Relaxed crystal structures

NaSr3SbO6 (R-3c), relaxed in r2SCAN:
{"group": "R-3c", "cell": {"a": 9.78, "c": 11.588}, "sites": [["Na", "6a", 0, 0, 0.25], ["Sr", "18e", 0.3509, 0, 0.25], ["Sb", "6b", 0, 0, 0], ["O", "36f", 0.025, 0.179, 0.4002]]}

NaSr3TaO6 (R-3c), relaxed in r2SCAN:
{"group": "R-3c", "cell": {"a": 9.788, "c": 11.584}, "sites": [["Na", "6a", 0, 0, 0.25], ["Sr", "18e", 0.3509, 0, 0.25], ["Ta", "6b", 0, 0, 0], ["O", "36f", 0.0259, 0.179, 0.4006]]}

LiSr3SbO6 (R-3c), relaxed in r2SCAN:
{"group": "R-3c", "cell": {"a": 9.785, "c": 11.205}, "sites": [["Li", "6a", 0, 0, 0.25], ["Sr", "18e", 0.3517, 0, 0.25], ["Sb", "6b", 0, 0, 0], ["O", "36f", 0.0237, 0.1757, 0.3953]]}

RbSr3SbO6 (R-3c), relaxed in r2SCAN:
{"group": "R-3c", "cell": {"a": 9.688, "c": 12.895}, "sites": [["Rb", "6a", 0, 0, 0.25], ["Sr", "18e", 0.3617, 0, 0.25], ["Sb", "6b", 0, 0, 0], ["O", "36f", 0.0299, 0.1873, 0.4132]]}

NaSr3BiO6 (R-3c), relaxed in r2SCAN:
{"group": "R-3c", "cell": {"a": 9.956, "c": 11.741}, "sites": [["Na", "6a", 0, 0, 0.25], ["Sr", "18e", 0.3501, 0, 0.25], ["Bi", "6b", 0, 0, 0], ["O", "36f", 0.0298, 0.1868, 0.397]]}

Sr3LuAlO6 (R-3c), relaxed in r2SCAN:
{"group": "R-3c", "cell": {"a": 9.717, "c": 11.052}, "sites": [["Lu", "6a", 0, 0, 0.25], ["Sr", "18e", 0.3643, 0, 0.25], ["Al", "6b", 0, 0, 0], ["O", "36f", 0.0195, 0.1696, 0.3921]]}

KSr3TaO6 (R-3c), relaxed in r2SCAN:
{"group": "R-3c", "cell": {"a": 9.715, "c": 12.369}, "sites": [["K", "6a", 0, 0, 0.25], ["Sr", "18e", 0.3533, 0, 0.25], ["Ta", "6b", 0, 0, 0], ["O", "36f", 0.0283, 0.1838, 0.4086]]}

LiSr3TaO6 (R-3c), relaxed in r2SCAN:
{"group": "R-3c", "cell": {"a": 9.81, "c": 11.177}, "sites": [["Li", "6a", 0, 0, 0.25], ["Sr", "18e", 0.352, 0, 0.25], ["Ta", "6b", 0, 0, 0], ["O", "36f", 0.0246, 0.1761, 0.3957]]}
